Relaxed structures: amorphous SiO2/HfO2 with an oxide layer of 75% Ti and 25% Ba

Each slab has the added oxide between SiO2 below and HfO2 above. Learned potentials melted, quenched and relaxed it. DFT then relaxed only its middle, for up to 12 steps.

A slab (Ba2Hf24O110Si24Ti6), relaxed in r2SCAN:
166
Lattice="10.5 0 0 0 10.5 0 0 0 29" pbc="T T F"
O 7.008 1.477 5.229
O 7.602 4.289 5.262
O 7.91 9.407 5.314
O 3.692 1.853 5.429
O 3.615 4.779 5.53
O 8.846 6.849 5.487
O 2.352 7.379 5.605
O 5.194 10.15 5.633
O 0.074 8.82 5.838
O 2.514 9.981 5.931
Si 6.789 10.482 5.873
Si 7.038 2.917 5.999
Si 9.007 8.393 6.04
Si 7.943 5.652 6.135
Si 3.836 0.393 6.183
Si 3.943 3.288 6.184
Si 1.629 8.667 6.326
Si 2.973 6.073 6.352
O 6.534 6.389 6.447
O 5.534 3.272 6.54
O 1.665 5.462 7.103
O 8.116 2.613 7.165
O 2.869 3.189 7.413
O 4.109 6.675 7.358
O 8.678 5.124 7.499
O 6.96 10.434 7.494
O 8.649 8.45 7.639
O 0.127 3.354 7.717
O 3.984 0.674 7.789
Si 5.672 6.67 7.778
Si 1.584 4.051 7.882
Si 9.042 3.619 8.013
O 1.655 8.47 7.952
Si 7.398 9.168 8.415
O 6.181 8.06 8.474
O 0.058 0.251 8.644
O 5.913 5.393 8.746
Si 1.123 9.577 9.092
Si 3.783 0.7 9.381
O 9.053 2.417 9.357
O 1.687 4.141 9.498
O 8.094 10.15 9.498
Si 9.277 0.813 9.566
O 2.465 10.283 9.693
O 3.584 2.261 9.825
O 5.105 0.253 10.203
O 0.296 8.716 10.215
O 7.981 4.591 10.329
Si 6.438 5.199 10.306
O 5.357 4.136 10.854
Si 1.398 3.571 11.002
O 9.65 0.365 11.119
Si 4.156 3.101 11.088
O 8.294 8.315 11.196
O 0.069 4.454 11.325
O 6.495 6.471 11.305
Si 9.643 9.227 11.331
O 1.109 2.086 11.558
Si 5.615 0.663 11.737
O 2.873 3.958 11.676
Si 8.973 4.537 11.689
O 7.173 1.066 11.802
Ba 1.438 6.862 11.909
O 4.717 2.016 12.139
Si 7.69 7.181 12.236
O 8.857 6.011 12.333
O 3.528 7.758 12.524
O 8.571 3.354 12.676
O 5.286 9.961 12.692
O 10.189 8.846 12.766
O 1.919 10.42 13.016
Si 1.17 1.359 13.057
Ti 8.326 1.586 13.161
Hf 3.611 9.329 13.52
O 10.154 0.949 13.651
O 7.343 7.667 13.698
O 1.631 5.364 13.973
O 1.937 2.252 14.124
O 7.332 1.464 14.542
Ba 3.954 4.03 14.541
O 1.513 8.201 14.468
Ti 0.182 9.486 14.515
O 4.191 0.948 14.803
Ti 1.709 6.528 15.239
O 4.136 8.789 15.352
O 9.334 8.802 15.359
Ti 7.544 8.112 15.625
O 3.451 6.295 15.827
Hf 2.535 1.242 15.922
O 5.992 6.771 15.891
O 6.717 9.593 15.852
Hf 5.823 0.943 16.021
Si 4.536 7.463 16.114
O 1.081 10.367 16.095
O 5.623 2.944 16.259
O 1.841 2.888 16.646
O 0.672 6.196 16.631
O 4.021 0.931 17.366
O 7.773 7.587 17.463
O 4.652 7.774 17.723
O 7.201 4.571 17.823
O 9.663 1.151 17.87
O 6.69 1.347 17.875
O 4.727 4.764 17.929
O 9.824 4.565 17.956
Hf 0.446 2.857 18.116
Ti 5.993 3.148 18.079
Hf 6.221 6.309 18.117
O 10.396 8.111 18.209
Hf 0.526 10.03 18.212
Ti 0.623 6.057 18.43
O 2.378 9.51 18.781
O 1.608 1.334 18.9
O 1.62 4.322 18.941
O 2.318 6.618 19.117
Hf 3.514 0.914 19.308
Hf 8.256 1.054 19.381
Hf 3.462 4.788 19.438
Hf 8.668 8.12 19.358
O 7.526 9.717 19.381
Hf 8.512 4.532 19.488
Hf 3.63 8.147 19.452
O 4.42 2.812 19.634
O 7.248 2.907 19.666
O 7.463 6.391 19.683
O 9.844 2.855 19.928
O 9.976 6.251 19.922
O 4.793 6.393 19.914
O 4.65 9.862 19.948
O 9.97 9.957 19.931
O 3.5 1.113 21.562
O 8.75 1.096 21.561
O 3.501 4.607 21.555
O 8.75 4.597 21.556
O 3.5 8.115 21.559
O 8.75 8.099 21.559
O 0.779 1.106 21.757
O 6.029 1.104 21.755
O 0.779 4.604 21.757
O 6.029 4.604 21.751
O 0.777 8.109 21.759
O 6.029 8.107 21.753
Hf 4.914 2.855 22.04
Hf 10.165 2.853 22.043
Hf 4.917 6.356 22.037
Hf 10.167 6.353 22.042
Hf 4.913 9.856 22.044
Hf 10.163 9.856 22.046
Hf 2.25 1.109 23.149
Hf 7.499 1.099 23.146
Hf 2.255 4.606 23.143
Hf 7.502 4.599 23.141
Hf 2.252 8.109 23.145
Hf 7.5 8.1 23.144
O 8.794 2.848 23.514
O 3.548 2.862 23.517
O 8.799 6.343 23.514
O 3.55 6.359 23.509
O 8.794 9.844 23.52
O 3.545 9.86 23.519
O 1.104 2.858 23.573
O 6.353 2.852 23.568
O 1.11 6.358 23.568
O 6.357 6.353 23.565
O 1.103 9.861 23.575
O 6.352 9.852 23.572

A slab (Ba2Hf24O110Si24Ti6), relaxed in r2SCAN:
166
Lattice="10.5 0 0 0 10.5 0 0 0 29" pbc="T T F"
O 9.705 2.914 5.348
O 0.666 5.363 5.266
O 2.442 7.147 5.635
O 4.953 0.424 5.706
O 10.183 0.298 5.775
O 7.594 1.298 5.786
O 0.193 8.203 5.872
O 2.316 9.972 5.872
Si 9.18 1.547 6.124
Si 10.303 4.247 6.081
O 4.221 5.457 6.114
Si 0.956 6.766 6.089
O 5.508 2.968 6.242
O 4.506 8.368 6.334
Si 0.749 9.684 6.338
Si 6.073 1.426 6.388
O 6.653 5.391 6.379
Si 3.874 9.891 6.409
O 9.153 5.271 6.54
Si 3.725 6.947 6.571
Si 5.353 4.503 6.759
O 0.578 3.699 7.403
Si 7.882 5.614 7.385
O 9.308 1.839 7.723
O 0.909 6.389 7.688
O 6.154 0.969 7.954
O 7.91 7.113 8.035
O 0.769 9.697 7.971
O 3.804 10.355 7.973
O 3.369 6.848 8.168
O 5.13 4.514 8.38
Si 10.492 2.656 8.498
O 7.689 4.542 8.606
Si 4.909 0.551 8.923
O 1.204 1.643 8.876
Si 2.011 6.292 8.874
Si 0.935 0.102 9.297
O 4.347 2.044 9.268
O 6.076 8.351 9.35
Si 7.356 7.382 9.546
O 2.054 4.868 9.57
Si 4.88 3.505 9.662
O 9.99 3.43 9.78
O 1.548 7.382 9.986
O 10.084 0.069 10.196
Si 7.45 4.609 10.207
O 2.102 9.988 10.239
O 6.762 6.079 10.318
O 5.164 10.429 10.391
O 6.328 3.431 10.453
O 8.375 8.031 10.648
Si 5.286 8.821 10.68
O 3.874 8.133 10.835
O 3.906 3.873 10.91
Si 2.289 8.508 10.866
Si 2.355 4.338 11.082
O 8.591 4.532 11.325
O 1.228 3.265 11.492
Si 9.98 3.51 11.485
Si 9.538 0.516 11.645
O 9.217 2.072 11.77
O 8.06 10.32 11.838
O 6.177 8.604 12.005
Si 7.803 8.72 12.022
O 2.388 5.464 12.229
O 1.871 8.398 12.405
Ba 6.086 1.655 12.664
O 10.427 0.043 12.885
O 10.149 4.095 13.096
Ti 2.439 6.914 13.332
O 8.428 8.246 13.418
Ti 8.76 4.396 14.248
O 7.707 5.887 14.233
O 4.039 7.005 14.156
O 7.617 2.988 14.285
O 4.261 2.091 14.351
O 1.312 6.637 14.665
Ti 9.861 10.454 14.652
Ba 1.754 3.1 14.784
Si 8.033 7.366 14.787
O 5.217 10.115 15.011
O 8.084 0.048 15.205
O 10.088 1.597 15.288
O 0.582 9.371 15.41
Si 4.654 1.06 15.516
O 6.81 8.007 15.589
O 9.396 7.317 15.675
O 9.432 4.119 15.902
Hf 8.158 2.072 16.047
Ti 3.851 6.759 15.971
O 3.072 5.134 16.103
Ti 0.645 7.655 16.099
O 6.084 1.447 16.355
O 3.359 0.846 16.489
O 2.695 8.018 16.579
Hf 6.525 9.711 16.581
O 4.977 6.412 17.443
O 0.83 6.043 17.526
O 8.494 0.884 17.676
O 7.788 3.359 17.705
O 4.801 9.208 17.727
O 1.069 3.439 17.752
O 7.978 5.928 17.812
O 0.672 8.647 17.841
Hf 2.645 9.924 17.763
O 0.836 0.548 17.905
O 8.163 8.918 17.857
O 4.514 3.687 17.951
Hf 9.694 4.779 17.99
Hf 2.673 4.687 18.068
Hf 6.26 4.877 18.226
Ti 9.736 10.075 18.434
O 2.951 0.986 19.171
O 6.192 1.069 19.238
Hf 4.676 7.715 19.215
Hf 7.931 2.031 19.345
Hf 1.036 2.057 19.291
O 2.83 6.266 19.262
Hf 1.013 7.303 19.317
Hf 7.994 7.464 19.294
Hf 4.577 2.17 19.357
O 9.786 6.225 19.512
O 9.738 3.474 19.609
O 6.204 6.258 19.622
O 2.784 8.787 19.592
O 9.735 0.894 19.778
O 2.685 3.464 19.792
O 6.335 3.563 19.814
O 6.32 8.706 19.835
O 9.753 8.756 19.827
O 1.021 2.369 21.432
O 4.524 2.366 21.427
O 8.022 2.37 21.427
O 1.029 7.62 21.414
O 4.524 7.618 21.425
O 8.023 7.62 21.418
O 1.029 4.894 21.616
O 4.526 4.894 21.617
O 8.027 4.898 21.615
O 1.027 10.149 21.611
O 4.528 10.145 21.624
O 8.025 10.148 21.618
Hf 2.777 3.779 21.911
Hf 6.276 3.78 21.906
Hf 9.775 3.782 21.912
Hf 2.776 9.031 21.903
Hf 6.277 9.032 21.908
Hf 9.776 9.035 21.897
Hf 1.025 1.114 23.012
Hf 4.527 1.117 23.013
Hf 8.026 1.119 23.011
Hf 1.029 6.371 23
Hf 4.528 6.365 23.008
Hf 8.027 6.37 23.003
O 2.776 2.411 23.387
O 6.274 2.411 23.382
O 9.77 2.415 23.389
O 2.779 5.221 23.433
O 6.277 5.219 23.431
O 9.778 5.225 23.43
O 2.771 7.663 23.378
O 6.28 7.66 23.38
O 9.777 7.666 23.368
O 2.772 10.469 23.431
O 6.279 10.469 23.439
O 9.778 10.471 23.428

A slab (Ba2Hf24O110Si24Ti6), relaxed in r2SCAN:
166
Lattice="10.5 0 0 0 10.5 0 0 0 29" pbc="T T F"
O 9.567 7.525 5.076
O 6.724 8.22 5.054
O 1.742 6.793 5.532
O 4.538 7.1 5.575
Si 8.147 7.855 5.844
Si 5.357 8.448 5.993
Si 0.199 6.823 6.054
O 7.968 3.675 6.224
O 10.166 5.298 6.304
Si 3.17 6.574 6.304
O 4.016 9.436 6.335
O 6.979 1.038 6.517
O 5.403 3.307 6.505
O 3.407 5.007 6.556
O 8.493 9.266 6.626
O 7.877 6.436 6.689
Si 6.842 2.643 6.852
Si 8.683 5.002 6.91
O 6.141 8.973 7.35
Si 7.304 10.127 7.338
Si 4.506 4.257 7.471
O 0.11 7.643 7.456
O 3.148 7.397 7.708
Si 3.329 9.028 7.783
O 1.824 9.548 8.033
O 5.345 5.358 8.384
O 6.963 2.756 8.462
O 3.683 3.305 8.482
O 8.854 4.557 8.483
Si 0.592 8.653 8.62
O 7.638 0.006 8.864
O 9.391 1.949 9.11
O 4.172 9.455 9.099
O 10.077 9.801 9.103
Si 8.329 3.187 9.231
Si 9.056 0.424 9.554
Si 5.175 5.688 9.967
O 0.957 7.848 9.976
Si 3.258 3.372 10.075
O 6.513 8.484 10.208
O 4.329 7.072 10.256
Si 4.914 8.619 10.286
O 8.855 7.546 10.43
O 1.715 3.838 10.453
O 6.642 5.931 10.587
O 3.494 1.913 10.717
O 4.273 4.534 10.682
O 7.933 3.298 10.775
Si 10.329 7.345 11.049
Si 7.364 7.35 11.018
O 9.217 0.429 11.138
O 0.023 5.755 11.07
Si 0.734 4.444 11.629
O 1.85 0.057 11.77
O 4.659 9.1 11.807
Si 2.951 1.218 12.105
Si 8.325 3.244 12.346
O 10.02 3.455 12.255
Ti 0.024 10.38 12.301
O 0.089 8.184 12.429
O 7.382 7.439 12.617
Ba 2.933 6.97 12.836
O 4.19 0.719 13.026
O 7.526 4.435 13.04
O 1.486 4.78 12.995
O 7.988 1.876 13.138
O 2.436 2.383 13.06
Si 4.986 9.841 13.264
O 0.108 1.177 13.39
O 8.864 9.777 13.356
O 6.455 10.304 13.719
Si 7.912 0.491 14.002
Hf 0.896 3.006 14.079
Hf 7.039 6.03 14.096
O 9.403 6.288 14.115
Ti 9.342 8.191 14.269
O 5.161 6.375 14.439
O 4.283 8.908 14.351
O 9.903 3.858 15.28
O 2.42 6.976 15.332
O 7.773 7.932 15.383
O 10.485 8.959 15.357
O 8.492 0.574 15.513
Si 9.369 5.37 15.515
O 1.941 3.94 15.649
O 0.79 1.558 15.715
O 7.79 5.327 15.803
Hf 4.289 7.528 15.961
O 6.247 1.832 16.127
Ba 3.844 1.456 16.194
O 10.364 6.187 16.497
Ti 10.415 10.454 16.51
Ti 2.038 5.67 16.551
Ti 0.474 2.943 16.924
Si 7.326 7.959 16.986
O 3.768 5.82 17.113
O 4.097 9.119 17.132
Hf 7.38 1.017 17.342
O 6.013 7.016 17.317
O 6.722 9.453 17.295
O 9.384 2.329 17.595
O 1.258 10.257 17.637
O 9.15 10.182 17.835
O 0.976 4.527 17.874
O 1.893 2.246 17.988
O 8.513 7.575 18.034
O 1.653 6.821 18.182
O 4.702 3.716 18.309
O 8.819 4.9 18.386
Ti 10.148 6.123 18.497
O 5.181 0.846 18.571
Hf 5.075 9.357 18.841
Hf 5.082 5.607 18.863
O 7.323 2.134 19.184
Hf 1.65 0.738 19.441
O 4.223 7.494 19.399
Hf 8.959 3.276 19.477
Hf 1.866 3.709 19.547
Hf 8.954 9.008 19.481
Hf 5.294 2.519 19.719
O 10.424 7.571 19.739
O 0.277 2.394 19.89
Hf 2.243 7.486 19.876
O 6.994 9.504 19.936
O 3.131 9.766 19.9
O 6.529 4.65 19.963
O 3.251 5.226 19.986
O 3.233 2.266 20.078
O 0.118 4.901 20.077
O 0.031 10.162 20.074
O 1.698 1.035 21.642
O 5.209 1.036 21.639
O 8.703 1.042 21.639
O 1.706 6.284 21.634
O 5.201 6.287 21.636
O 8.701 6.289 21.633
O 1.703 3.755 21.83
O 5.202 3.757 21.826
O 8.702 3.762 21.834
O 1.701 9.007 21.831
O 5.202 9.009 21.835
O 8.701 9.012 21.83
Hf 3.453 4.873 22.117
Hf 6.951 4.876 22.116
Hf 10.454 4.874 22.117
Hf 3.451 10.121 22.122
Hf 6.952 10.127 22.124
Hf 10.451 10.127 22.123
Hf 1.702 2.288 23.224
Hf 5.203 2.29 23.221
Hf 8.702 2.289 23.225
Hf 1.701 7.535 23.22
Hf 5.201 7.536 23.223
Hf 8.701 7.539 23.218
O 3.454 0.993 23.591
O 6.956 0.995 23.599
O 10.449 0.994 23.6
O 3.453 3.434 23.647
O 6.95 3.438 23.645
O 10.453 3.437 23.648
O 3.452 6.24 23.592
O 6.951 6.244 23.591
O 10.454 6.243 23.588
O 3.448 8.683 23.65
O 6.952 8.685 23.648
O 10.45 8.684 23.647

A slab (Ba2Hf24O110Si24Ti6), relaxed in r2SCAN:
166
Lattice="10.5 0 0 0 10.5 0 0 0 29" pbc="T T F"
O 8.241 4.316 5.135
O 5.349 4.508 5.267
O 0.232 5.026 5.254
O 10.277 2.437 5.656
O 2.716 5.594 5.668
O 0.695 7.567 5.724
Si 9.689 3.949 5.84
Si 6.854 4.629 5.949
O 0.072 10.287 5.903
O 8.18 1.117 6.096
Si 1.188 6.043 6.072
O 2.595 9.152 6.083
Si 3.985 4.705 6.193
O 5.634 1.477 6.316
O 3.477 3.138 6.431
Si 0.996 9.025 6.391
Si 9.772 1.103 6.455
O 6.851 6.189 6.459
O 5.046 8.304 6.896
Si 7.044 1.832 7.011
Si 4.295 1.884 7.128
O 6.988 3.467 7.101
Si 3.743 9.258 7.232
O 3.729 0.395 7.446
O 4.532 5.652 7.443
Si 5.669 6.847 7.399
O 9.613 4.097 7.467
O 0.929 5.877 7.682
O 0.747 9.041 8.002
O 9.845 1.242 8.106
O 7.288 1.22 8.507
O 4.702 2.615 8.513
Si 10.188 5.199 8.506
O 3.22 8.6 8.626
O 8.946 6.193 8.79
O 6.398 7.083 8.824
Si 8.706 1.586 9.249
Si 1.707 8.79 9.297
Si 7.696 6.647 9.703
O 0.452 4.569 9.779
O 8.396 3.034 9.935
Si 4.469 3.047 10.034
O 3.171 4.038 10.016
O 1.27 10.07 10.246
O 1.47 7.551 10.304
O 5.809 3.816 10.425
O 9.21 0.631 10.462
O 8.03 7.941 10.604
Si 1.738 4.27 10.729
O 7.575 5.463 10.777
Si 7.345 3.868 10.921
O 4.325 1.784 11.019
Si 10.483 10.395 11.176
O 1.401 2.892 11.467
O 1.898 5.492 11.786
Si 1.137 6.923 11.799
O 10.036 6.668 11.888
Si 8.884 7.81 11.989
O 9.764 9.185 11.955
O 0.433 0.773 12.446
O 7.519 3.374 12.421
Si 4.487 1.364 12.606
Si 1.475 1.973 12.777
O 5.236 10.463 12.788
O 1.667 7.82 13.038
O 2.921 1.363 13.094
Ba 7.97 0.785 13.248
O 7.939 7.712 13.269
O 5.287 2.519 13.435
Ba 4.718 8.101 13.525
O 0.858 2.768 14.021
O 6.382 5.563 13.957
Ti 6.522 3.747 14.158
O 9.342 5.558 14.728
Ti 1.059 8.759 14.655
Ti 7.836 6.458 14.838
O 9.935 9.559 14.817
O 8.094 2.964 14.891
O 2.666 9.672 14.945
O 7.617 0.252 15.603
Si 1.28 2.797 15.593
O 2.892 2.925 15.614
O 5.449 3.681 15.784
Ti 9.009 4.118 15.958
O 7.748 7.893 16.012
O 0.992 7.792 16.079
O 4.883 8.547 16.09
O 0.602 4.148 16.182
Ti 8.614 9.524 16.198
O 0.741 1.429 16.266
Si 4.306 2.689 16.303
O 7.525 5.062 16.309
O 4.689 1.089 16.382
Ti 3.772 9.863 16.395
O 2.198 9.764 17.727
O 9.421 3.382 17.777
O 9.934 9.7 17.805
O 4.301 3.108 17.892
O 4.716 6.297 17.928
O 7.275 9.761 17.933
O 1.978 6.177 17.995
O 9.938 6.308 18.042
O 6.901 2.732 18.068
Hf 0.828 7.841 18.135
Hf 0.874 0.864 18.192
Hf 6.062 4.646 18.168
O 7.136 6.379 18.21
Hf 6.011 8.003 18.226
O 4.729 9.806 18.191
O 1.637 2.746 18.288
Hf 0.727 4.578 18.324
Hf 6.097 0.942 18.369
Hf 8.518 2.852 19.502
Hf 3.429 6.227 19.489
Hf 8.687 9.755 19.531
Hf 3.24 2.817 19.611
Hf 8.614 6.336 19.572
Hf 3.354 9.702 19.62
O 2.287 0.906 19.742
O 7.474 4.554 19.735
O 2.256 8.024 19.654
O 7.538 0.982 19.782
O 10.056 1.085 19.774
O 7.509 8.131 19.802
O 4.832 1.179 19.94
O 2.243 4.567 19.858
O 4.821 4.551 19.92
O 10.086 8.105 19.927
O 10.022 4.523 20.008
O 4.822 7.997 19.951
O 3.695 2.814 21.639
O 8.945 2.808 21.64
O 3.694 6.309 21.639
O 8.944 6.311 21.639
O 3.693 9.808 21.638
O 8.943 9.81 21.64
O 0.975 2.809 21.835
O 6.223 2.809 21.837
O 0.972 6.305 21.836
O 6.223 6.311 21.834
O 0.971 9.807 21.836
O 6.224 9.81 21.836
Hf 5.111 1.058 22.12
Hf 10.36 1.059 22.122
Hf 5.109 4.56 22.122
Hf 10.359 4.556 22.122
Hf 5.109 8.06 22.121
Hf 10.358 8.056 22.121
Hf 2.447 2.808 23.225
Hf 7.697 2.808 23.226
Hf 2.446 6.306 23.226
Hf 7.695 6.309 23.224
Hf 2.446 9.807 23.223
Hf 7.697 9.809 23.227
O 1.302 1.059 23.648
O 3.743 1.06 23.591
O 8.994 1.062 23.597
O 3.743 4.562 23.598
O 6.55 4.56 23.649
O 8.991 4.56 23.594
O 1.302 8.057 23.646
O 3.744 8.058 23.596
O 6.552 8.061 23.648
O 8.994 8.059 23.598
O 6.551 1.058 23.651
O 1.3 4.557 23.652

A slab (Ba2Hf24O110Si24Ti6), relaxed in r2SCAN:
166
Lattice="10.5 0 0 0 10.5 0 0 0 29" pbc="T T F"
O 6.974 1.133 5.215
O 1.548 0.157 5.439
O 4.211 0.313 5.396
O 9.504 0.503 5.405
O 8.792 3.213 5.405
Si 8.408 1.641 5.804
O 10.424 8.464 5.933
Si 5.689 0.572 6.066
Si 2.854 0.858 6.111
O 9.564 5.928 6.053
Si 0.152 10.073 6.099
O 3.076 2.492 6.186
O 7.142 5.053 6.332
Si 8.686 4.574 6.35
O 6.045 9.573 6.56
Si 9.586 7.378 6.83
O 4.683 4.481 6.949
O 8.088 7.968 6.929
O 5.433 1.809 7.102
Si 4.251 2.934 7.248
O 8.391 1.663 7.438
Si 5.97 5.375 7.395
O 5.741 6.997 7.474
Si 6.633 8.383 7.473
O 2.651 0.529 7.722
O 0.215 10.229 7.734
O 0.504 2.255 7.777
O 9.149 4.119 7.844
Si 9.465 2.589 8.24
Si 1.196 0.878 8.355
O 10.138 7.206 8.364
O 3.826 2.789 8.788
O 6.43 4.784 8.831
O 6.766 9.087 8.915
O 1.937 8.298 9.218
Si 0.469 7.698 9.601
O 9.467 2.108 9.804
O 4.247 9.28 9.948
O 1.297 1.073 9.959
O 2.587 4.69 10.049
Si 3.746 3.568 10.202
Si 5.848 9.322 10.26
Si 6.632 4.529 10.42
Si 2.926 8.546 10.496
O 10.176 8.815 10.48
O 0.744 6.441 10.59
O 5.033 4.306 10.799
Si 0.11 1.721 10.88
O 7.184 5.997 10.897
O 7.558 3.432 11.032
O 6.175 0.203 11.066
Si 2.159 5.833 11.098
O 3.216 7.071 11.163
O 3.296 2.508 11.37
O 6.017 8.225 11.418
O 2.029 9.396 11.572
O 0.354 3.02 11.82
Si 0.411 9.448 11.787
O 10.338 0.491 11.963
Si 6.718 6.953 12.068
O 1.881 5.1 12.539
Si 5.862 0.62 12.608
O 5.664 2.288 12.64
O 9.792 5.367 12.657
Si 4.024 2.161 12.753
Si 0.505 4.283 12.857
O 4.237 0.492 13.038
O 5.731 6.137 13.027
O 7.947 7.484 12.98
O 0.054 8.552 13.096
Ba 8.11 2.879 13.391
Ti 9.561 6.979 13.494
O 6.93 0.228 13.712
O 3.305 2.636 14.082
O 0.198 3.727 14.341
Si 5.378 6.125 14.596
O 4.218 7.208 14.845
O 4.98 4.591 15.021
O 2.605 9.902 15.025
O 9.613 6.547 15.234
Ti 3.702 0.876 15.339
Ba 0.046 10.085 15.364
O 6.697 6.364 15.528
O 8.108 8.953 15.677
O 5.045 9.976 15.679
Ti 7.01 10.37 15.696
O 8.334 1.2 15.815
Ti 3.25 3.656 15.928
O 8.446 4.137 15.865
Ti 3.451 8.485 15.853
O 2.15 1.879 15.996
O 4.915 2.143 16.07
Ti 10.22 4.463 16.07
O 1.881 4.735 16.068
O 1.794 7.747 16.105
Hf 6.475 4.461 16.634
Hf 8.357 7.259 16.896
O 10.489 3.163 17.408
O 4.643 5.119 17.463
O 3.401 0.424 17.633
O 6.798 0.422 17.625
O 10.072 8.329 17.627
O 10.403 0.615 17.736
O 10.06 5.715 17.669
O 3.721 8.056 17.735
O 6.817 2.917 17.812
O 3.275 3.064 17.793
O 6.816 8.269 17.8
Hf 8.548 1.746 17.918
O 7.234 5.801 17.92
Hf 1.229 7.047 17.857
Hf 1.682 1.649 18.052
Hf 5.113 1.723 18.151
Hf 5.418 6.821 18.399
O 1.79 5.458 19
Hf 10.482 4.248 19.277
Hf 3.433 9.563 19.272
Hf 6.91 9.596 19.334
Hf 10.254 9.636 19.294
O 8.561 0.365 19.41
Hf 3.59 4.44 19.36
O 1.678 0.187 19.478
O 5.107 0.236 19.526
O 8.943 3.026 19.529
O 1.516 8.198 19.514
O 1.484 2.954 19.688
O 4.859 2.892 19.752
O 5.154 8.316 19.799
O 8.612 8.358 19.794
O 4.886 5.779 19.913
O 3.33 4.18 21.407
O 6.842 4.178 21.41
O 10.338 4.18 21.41
O 3.334 9.427 21.402
O 6.842 9.428 21.404
O 10.337 9.428 21.403
O 3.333 1.651 21.602
O 6.838 1.65 21.599
O 10.335 1.651 21.604
O 3.336 6.9 21.602
O 6.834 6.898 21.598
O 10.334 6.899 21.603
Hf 1.584 2.767 21.893
Hf 5.085 2.764 21.886
Hf 8.587 2.768 21.891
Hf 1.584 8.014 21.884
Hf 5.086 8.014 21.887
Hf 8.585 8.016 21.885
Hf 3.334 0.175 22.989
Hf 6.837 0.179 22.989
Hf 10.335 0.176 22.99
Hf 3.334 5.428 22.994
Hf 6.835 5.431 22.993
Hf 10.334 5.429 22.996
O 1.584 1.322 23.419
O 5.086 1.323 23.412
O 8.584 1.325 23.418
O 1.587 4.132 23.37
O 5.082 4.133 23.358
O 8.59 4.134 23.368
O 1.583 6.576 23.417
O 5.086 6.576 23.42
O 8.581 6.577 23.416
O 1.587 9.379 23.359
O 5.086 9.383 23.357
O 8.588 9.382 23.36
